Relaxed crystal structures

ScWRe (Imma), relaxed in r2SCAN:
{"group": "Imma", "cell": {"a": 5.312, "b": 5.357, "c": 7.482}, "sites": [["Sc", "4e", 0, 0.25, 0.1233], ["W", "4b", 0, 0, 0.5], ["Re", "4d", 0.25, 0.25, 0.75]]}

Sc2W3Os (R-3m), relaxed in r2SCAN:
{"group": "R-3m", "cell": {"a": 5.34, "c": 13.031}, "sites": [["Sc", "6c", 0, 0, 0.3742], ["W", "9d", 0.5, 0, 0.5], ["Os", "3a", 0, 0, 0]]}

Sc2HfWOs2 (P4/mmm), relaxed in r2SCAN:
{"group": "P4/mmm", "cell": {"a": 3.229, "c": 10.114}, "sites": [["Hf", "1a", 0, 0, 0], ["Os", "2h", 0.5, 0.5, 0.1588], ["Sc", "2g", 0, 0, 0.3145], ["W", "1d", 0.5, 0.5, 0.5]]}

Sc4Hf3Os5 (P4/mmm), relaxed in r2SCAN:
{"group": "P4/mmm", "cell": {"a": 3.243, "c": 21.049}, "sites": [["Hf", "1a", 0, 0, 0], ["Os", "2h", 0.5, 0.5, 0.0778], ["Sc", "2g", 0, 0, 0.1497], ["Sc", "2h", 0.5, 0.5, 0.2732], ["Os", "2g", 0, 0, 0.3453], ["Hf", "2h", 0.5, 0.5, 0.4225], ["Os", "1b", 0, 0, 0.5]]}

Sc4Hf3Os5 (P4/mmm), relaxed in r2SCAN:
{"group": "P4/mmm", "cell": {"a": 3.262, "c": 20.399}, "sites": [["Os", "1a", 0, 0, 0], ["Sc", "2h", 0.5, 0.5, 0.0737], ["Hf", "2g", 0, 0, 0.1901], ["Os", "2h", 0.5, 0.5, 0.2586], ["Sc", "2g", 0, 0, 0.3448], ["Os", "2h", 0.5, 0.5, 0.422], ["Hf", "1b", 0, 0, 0.5]]}

Sc4Hf3Os5 (P3m1), relaxed in r2SCAN:
{"group": "P3m1", "cell": {"a": 4.599, "c": 11.524}, "sites": [["Sc", "1a", 0, 0, 0], ["Sc", "1b", "1/3", "2/3", 0.1042], ["Os", "1c", "2/3", "1/3", 0.179], ["Hf", "1a", 0, 0, 0.264], ["Os", "1b", "1/3", "2/3", 0.3462], ["Hf", "1c", "2/3", "1/3", 0.4247], ["Os", "1a", 0, 0, 0.5031], ["Hf", "1b", "1/3", "2/3", 0.5898], ["Os", "1c", "2/3", "1/3", 0.6626], ["Sc", "1a", 0, 0, 0.7436], ["Os", "1b", "1/3", "2/3", 0.8423], ["Sc", "1c", "2/3", "1/3", 0.902]]}
